Relaxed surfaces of Hf2NiP (P21/m)

Miller indices refer to the conventional cell with roughly a = 5.1 Å, b = 3.6 Å, c = 7.4 Å, beta = 109.4°. A slab's termination, or an adsorbate's site, needn't be the most stable one. Unless it was free, the lattice is the bulk crystal's, which may come from another functional.

A (012) slab (12 Hf, 6 Ni and 6 P atoms), relaxed in r2SCAN:
24
Lattice="5.1582 0 0 -2.4679 9.9913 0 0 0 20.8462" pbc="T T F"
P 2.586 8.426 7.477
Ni 1.272 3.418 7.741
Hf -0.009 0.993 7.817
Hf 1.27 6.053 7.819
P 2.642 1.63 8.07
Hf 3.91 4.102 8.35
Ni -1.275 6.723 8.277
Hf 0.082 8.965 8.253
Ni 1.332 0.927 9.93
P 2.584 5.902 10.026
Hf 1.27 3.574 10.181
Hf 2.632 8.551 10.193
Hf 3.888 1.537 10.665
Hf 0.058 6.551 10.653
P 0.106 9.2 10.82
Ni 3.826 4.184 10.916
Hf 1.249 1.01 12.496
Hf 2.609 6.138 12.593
Ni -1.193 8.38 12.569
P 2.517 3.482 12.777
Hf 0.009 4.119 13.03
Hf 1.42 9.049 13.028
Ni 3.886 1.694 13.105
P 0.104 6.676 13.37

A (012) slab with O added as an adsorbate (12 Hf, 6 Ni, 1 O and 6 P atoms), relaxed in r2SCAN with the first 12 atoms held:
25
Lattice="5.1582 0 0 -2.4679 9.9913 0 0 0 20.8462" pbc="T T F"
P 2.586 8.426 6.227
Ni 1.272 3.418 6.491
Hf -0.009 0.993 6.567
Hf 1.27 6.053 6.569
P 2.642 1.63 6.82
Ni -1.275 6.723 7.027
Hf 0.082 8.965 7.003
Hf 3.91 4.102 7.1
Ni 1.332 0.927 8.68
P 2.584 5.902 8.776
Hf 1.27 3.574 8.931
Hf 2.632 8.551 8.943
Hf 3.871 1.532 9.439
Hf 0.065 6.548 9.393
Ni 3.874 4.174 9.624
P 0.088 9.199 9.571
Hf 2.624 6.128 11.324
Ni -1.213 8.369 11.333
Hf 1.271 1.048 11.392
P 2.642 3.502 11.383
Hf 0.076 4.031 11.848
Hf 1.379 8.969 11.77
Ni 3.794 1.601 11.972
P 0.11 6.635 12.125
O 0.281 2.227 12.738

A (10-1) slab (8 Hf, 4 Ni and 4 P atoms), relaxed in r2SCAN:
16
Lattice="3.573 0 0 0 7.4832 0 0 0 23.2152" pbc="T T F"
P 2.68 2.862 7.622
Ni 2.68 6.625 7.655
Hf 0.893 1.054 8.222
Hf 0.893 4.64 8.224
Hf 2.68 6.569 10.135
Hf 2.68 2.816 10.273
Ni 0.893 0.886 10.88
P 0.893 4.681 10.905
P 2.68 0.948 12.31
Ni 2.68 4.743 12.335
Hf 0.893 2.813 12.943
Hf 0.893 6.542 13.08
Hf 2.68 0.989 14.991
Hf 2.68 4.575 14.993
P 0.893 2.767 15.593
Ni 0.893 6.487 15.561

A (10-1) slab with O added as an adsorbate (16 Hf, 8 Ni, 1 O and 8 P atoms), relaxed in r2SCAN with the first 16 atoms held:
33
Lattice="7.1461 0 0 0 7.4832 0 0 0 23.2152" pbc="T T F"
P 2.68 2.862 6.372
P 6.253 2.862 6.372
Ni 2.68 6.625 6.405
Ni 6.253 6.625 6.405
Hf 0.893 1.054 6.972
Hf 4.466 1.054 6.972
Hf 0.893 4.64 6.974
Hf 4.466 4.64 6.974
Hf 2.68 6.569 8.885
Hf 6.253 6.569 8.885
Hf 2.68 2.816 9.023
Hf 6.253 2.816 9.023
Ni 0.893 0.886 9.63
Ni 4.466 0.886 9.63
P 0.893 4.681 9.655
P 4.466 4.681 9.655
P 6.252 0.962 11.04
P 2.683 0.932 11.103
Ni 6.259 4.718 11.065
Ni 2.671 4.751 11.112
Hf 0.912 2.818 11.685
Hf 4.452 2.82 11.68
Hf 0.842 6.547 11.788
Hf 4.498 6.535 11.807
Hf 6.257 1.134 13.698
Hf 6.258 4.436 13.699
Hf 2.697 0.761 13.851
Hf 2.73 4.801 13.895
P 1.008 2.777 14.323
P 4.391 2.768 14.346
Ni 5.056 6.5 14.261
Ni 0.42 6.518 14.439
O 2.217 6.527 14.88

A (10-1) slab with O added as an adsorbate (16 Hf, 8 Ni, 1 O and 8 P atoms), relaxed in r2SCAN with the first 16 atoms held:
33
Lattice="7.1461 0 0 0 7.4832 0 0 0 23.2152" pbc="T T F"
P 2.68 2.862 6.372
P 6.253 2.862 6.372
Ni 2.68 6.625 6.405
Ni 6.253 6.625 6.405
Hf 0.893 1.054 6.972
Hf 4.466 1.054 6.972
Hf 0.893 4.64 6.974
Hf 4.466 4.64 6.974
Hf 2.68 6.569 8.885
Hf 6.253 6.569 8.885
Hf 2.68 2.816 9.023
Hf 6.253 2.816 9.023
Ni 0.893 0.886 9.63
Ni 4.466 0.886 9.63
P 0.893 4.681 9.655
P 4.466 4.681 9.655
P 2.68 0.942 11.102
P 6.253 0.957 11.056
Ni 6.253 4.742 11.068
Ni 2.68 4.763 11.128
Hf 0.882 2.824 11.679
Hf 4.478 2.824 11.679
Hf 0.847 6.536 11.788
Hf 4.513 6.536 11.788
Hf 6.253 1.023 13.713
Hf 6.253 4.536 13.719
Hf 2.68 0.906 13.807
Hf 2.68 4.617 13.843
P 0.925 2.756 14.322
P 4.434 2.756 14.322
Ni 0.686 6.505 14.349
Ni 4.674 6.505 14.349
O 2.68 6.509 14.74

A (10-1) slab (16 Hf, 8 Ni and 8 P atoms), relaxed in r2SCAN with the first 16 atoms held:
32
Lattice="7.1461 0 0 0 7.4832 0 0 0 23.2152" pbc="T T F"
P 2.68 2.862 6.372
P 6.253 2.862 6.372
Ni 2.68 6.625 6.405
Ni 6.253 6.625 6.405
Hf 0.893 1.054 6.972
Hf 4.466 1.054 6.972
Hf 0.893 4.64 6.974
Hf 4.466 4.64 6.974
Hf 2.68 6.569 8.885
Hf 6.253 6.569 8.885
Hf 2.68 2.816 9.023
Hf 6.253 2.816 9.023
Ni 0.893 0.886 9.63
Ni 4.466 0.886 9.63
P 0.893 4.681 9.655
P 4.466 4.681 9.655
P 6.253 0.951 11.046
P 2.68 0.943 11.071
Ni 2.68 4.745 11.097
Ni 6.253 4.738 11.076
Hf 0.909 2.814 11.692
Hf 4.45 2.814 11.692
Hf 0.879 6.543 11.838
Hf 4.481 6.542 11.838
Hf 2.679 0.906 13.745
Hf 6.253 1.069 13.72
Hf 6.253 4.498 13.721
Hf 2.679 4.645 13.76
P 0.945 2.767 14.349
P 4.415 2.767 14.349
Ni 0.609 6.492 14.312
Ni 4.75 6.492 14.312

A (111) slab (12 Hf, 6 Ni and 6 P atoms), relaxed in r2SCAN:
24
Lattice="6.2748 0 0 0.0059 8.223 0 0 0 20.9176" pbc="T T F"
P 4.672 7.674 7.532
Ni 1.481 3.596 7.684
Hf 0.418 1.077 7.84
Hf 3.511 5.262 7.852
P 5.555 3.631 8.154
Hf 3.493 1.925 8.266
Hf 0.368 6.098 8.414
Ni 2.522 7.745 8.351
Ni 5.742 2.107 9.934
P 2.617 6.127 10.067
Hf 1.585 3.661 10.187
Hf 4.716 7.821 10.265
Hf 1.564 0.402 10.653
Hf 4.696 4.562 10.731
P 3.663 2.096 10.851
Ni 0.539 6.116 10.984
Hf 5.913 2.125 12.503
Ni 3.758 0.478 12.567
Hf 2.788 6.298 12.651
P 0.725 4.592 12.764
Hf 2.77 2.961 13.065
Hf 5.863 7.146 13.078
Ni 4.799 4.626 13.233
P 1.609 0.549 13.385

A (111) slab with O added as an adsorbate (12 Hf, 6 Ni, 1 O and 6 P atoms), relaxed in r2SCAN with the first 12 atoms held:
25
Lattice="6.2748 0 0 0.0059 8.223 0 0 0 20.9176" pbc="T T F"
P 4.672 7.674 6.282
Ni 1.481 3.596 6.434
Hf 0.418 1.077 6.59
Hf 3.511 5.262 6.602
P 5.555 3.631 6.904
Hf 3.493 1.925 7.016
Ni 2.522 7.745 7.101
Hf 0.368 6.098 7.164
Ni 5.742 2.107 8.684
P 2.617 6.127 8.817
Hf 1.585 3.661 8.937
Hf 4.716 7.821 9.015
Hf 1.573 0.393 9.385
Hf 4.701 4.559 9.465
P 3.651 2.105 9.563
Ni 0.527 6.119 9.745
Ni 3.755 0.55 11.24
Hf 5.887 2.163 11.257
P 0.767 4.607 11.484
Hf 2.863 6.297 11.494
Hf 2.76 2.938 11.78
Hf 5.849 7.157 11.922
P 1.607 0.578 12.122
Ni 4.844 4.508 12.051
O 4.354 6.214 12.855
